Relaxed structures: GaAs0.6875Sb0.3125/In0.0625Al0.875Ga0.0625As on In0.125Al0.875As(001)

Each layer is strained to the substrate's lattice, and an alloy is one quasirandom cell.

Bulk In0.0625Al0.875Ga0.0625As, strained in its (001) plane (14 Al, 16 As, 1 Ga and 1 In atoms), relaxed in r2SCAN+rVV10:
32
Lattice="8.0865 0 0 0 8.0865 0 0 0 11.3263" pbc="T T T"
Al -0.001 4.045 0.705
Al 4.044 4.045 0.708
Al -0.001 8.085 0.708
Al 4.044 8.085 0.711
As 2.022 0.002 2.121
As 6.065 0 2.123
As 2.033 4.039 2.098
As 6.054 4.043 2.101
Al 2.038 2.034 3.519
Al 6.049 2.035 3.516
Ga 2.038 6.05 3.514
Al 6.048 6.052 3.512
As 0 2.119 4.87
As 8.084 5.97 4.873
As 4.044 2.021 4.955
As 4.046 6.065 4.956
In 0.001 0.001 6.372
Al 4.041 0 6.371
Al 0.002 4.043 6.37
Al 4.042 4.042 6.37
As 2.022 4.043 7.788
As 6.066 4.045 7.786
As 2.118 0 7.874
As 5.967 0 7.872
Al 2.035 2.038 9.227
Al 6.051 2.039 9.226
Al 2.035 6.048 9.226
Al 6.051 6.049 9.226
As 0.001 2.022 10.62
As 4.042 2.033 10.643
As 0 6.065 10.619
As 4.043 6.054 10.641

A superlattice of the two layers (21 Al, 42 As, 26 Ga, 1 In and 6 Sb atoms), relaxed in r2SCAN:
96
Lattice="8.0865 0 0 0 8.0865 0 0 0 34.5846" pbc="T T T"
Ga 0.079 -0.001 0.717
Ga 3.959 8.085 0.704
Ga 0.004 4.047 0.815
Ga 4.039 4.045 0.806
As 2.026 4.047 2.233
As 6.06 4.046 2.244
As 2.025 8.083 2.187
Sb 6.057 8.078 2.227
Ga 2.023 2.004 3.619
Ga 2.032 6.084 3.635
Ga 6.061 2.101 3.73
Ga 6.055 5.98 3.748
As 0.033 2.019 5.077
As 4.008 2.02 5.086
As 0.034 6.068 5.085
As 4.009 6.067 5.13
Ga 0.007 0.003 6.517
Ga 0.094 4.042 6.458
Ga 3.943 4.019 6.497
Ga 4.037 0.026 6.554
As 2.004 0.019 7.97
As 6.085 0.034 7.969
As 2 4.018 7.959
Sb 6.08 4.031 7.985
Ga 2.019 6.046 9.327
Ga 1.95 2.035 9.423
Ga 6.064 6.178 9.441
Ga 6.166 1.933 9.535
As 0.051 2.026 10.996
Sb 4.019 2.018 11.008
Sb 0.038 6.067 10.99
Sb 4.003 6.063 11.001
Ga 0.118 0.093 12.488
Ga 0.003 3.96 12.547
Ga 4.051 4.038 12.641
Ga 3.907 8.084 12.597
Sb 6.085 0.013 13.997
As 2.002 4.024 14.016
As 6.091 4.016 14.029
As 1.982 0.019 14.064
Ga 1.99 6.051 15.441
Ga 2.015 2.035 15.477
Ga 6.069 2.091 15.542
Ga 6.096 5.981 15.499
As 0.016 2.038 16.934
As 4.025 2.031 16.909
As 0.015 6.043 16.925
As 4.03 6.053 16.858
Al 0.017 4.043 18.348
Al 4.025 4.055 18.289
Al 0 8.081 18.317
Al 4.042 8.072 18.29
As 2.048 4.042 19.732
As 6.038 4.046 19.699
As 2.029 8.083 19.726
As 6.056 8.082 19.723
Al 2.045 2.027 21.14
Al 6.04 2.035 21.124
Al 6.043 6.05 21.128
Ga 2.043 6.056 21.146
As 8.083 2.117 22.486
As 8.079 5.971 22.498
As 4.046 2.017 22.586
As 4.05 6.067 22.592
Al 4.042 0 24.013
In 8.085 0.003 24.007
Al 0.001 4.04 23.999
Al 4.042 4.041 24.006
As 2.02 4.042 25.429
As 6.065 4.043 25.427
As 2.118 0.001 25.52
As 5.965 0.001 25.518
Al 2.037 2.04 26.881
Al 6.047 2.039 26.877
Al 2.037 6.046 26.88
Al 6.048 6.048 26.876
As 4.044 2.038 28.311
As 8.083 2.02 28.272
As 4.045 6.049 28.307
As 8.083 6.066 28.271
Al 4.052 4.045 29.723
Al 8.076 4.043 29.683
Al 4.043 8.085 29.707
Al 8.085 8.085 29.695
As 2.017 0.001 31.117
As 6.068 0.001 31.122
As 2.01 4.037 31.083
As 6.075 4.042 31.125
Al 2.018 2.043 32.513
Al 6.068 2.023 32.54
Ga 2.016 6.038 32.51
Al 6.069 6.063 32.533
As 0.014 2.044 33.939
As 4.028 2.046 33.926
As 0.012 6.045 33.936
As 4.029 6.041 33.925
